Relaxed point defects in Sr3Au8Sn3 (Pnnm)

Each is one defect in a periodic cell, named by the atoms that it adds and removes. Nearby atoms may have rearranged, and its site needn't be the most stable one. Unless it was free, the lattice is the bulk crystal's, which may come from another functional.

One Sn vacancy (Au32Sn11Sr12), relaxed in r2SCAN:
55
Lattice="0 0 9.3796 9.6985 0 0 0 14.3579 0" pbc="T T T"
Sr 9.595 0.035 0
Au 2.653 1.742 0.003
Au 1.91 7.186 0.012
Au 7.882 7.259 0.079
Sr 4.982 7.285 2.225
Sr 4.704 11.475 2.2
Au 6.812 0.061 2.334
Au 8.513 2.298 2.345
Sn 1.514 2.51 2.337
Sr 4.9 2.905 2.343
Au 7.551 5.285 2.342
Au 7.73 9.178 2.32
Sn 8.165 11.894 2.317
Au 1.14 12.243 2.32
Au 3.038 14.339 2.35
Au 2.188 5.257 2.354
Sn 9.685 7.153 2.357
Au 2.206 8.86 2.373
Au 7.783 7.272 4.596
Au 6.06 9.495 4.638
Sr 9.597 0.019 4.65
Au 2.65 1.739 4.667
Au 6.901 1.977 4.691
Sr 0.092 4.422 4.705
Au 3.778 5.091 4.673
Sn 3.38 9.595 4.715
Sr 0.082 10.045 4.668
Au 2.714 12.339 4.678
Au 6.909 12.477 4.665
Sn 4.848 14.325 4.657
Sn 6.437 4.756 4.771
Au 1.934 7.201 4.837
Au 7.761 9.085 6.931
Au 6.769 0.027 7.007
Au 8.531 2.217 7.017
Sn 1.513 2.461 7.025
Sr 4.867 2.845 7.019
Au 2.187 5.185 7.03
Au 7.676 5.674 7.03
Sn 8.142 11.842 7.008
Au 1.097 12.303 7.002
Au 3.033 14.351 6.992
Sn 0.259 7.294 7.084
Sr 4.747 7.355 7.124
Sr 4.714 11.522 7.103
Sn 6.437 4.755 9.287
Au 6.246 9.551 9.28
Sr 0.221 10.046 9.339
Au 2.613 12.516 9.338
Au 6.943 12.529 9.35
Sn 4.878 0.03 9.378
Au 6.912 2.008 9.359
Sr 0.098 4.412 9.357
Au 3.759 5.047 9.376
Au 3.5 9.547 9.366
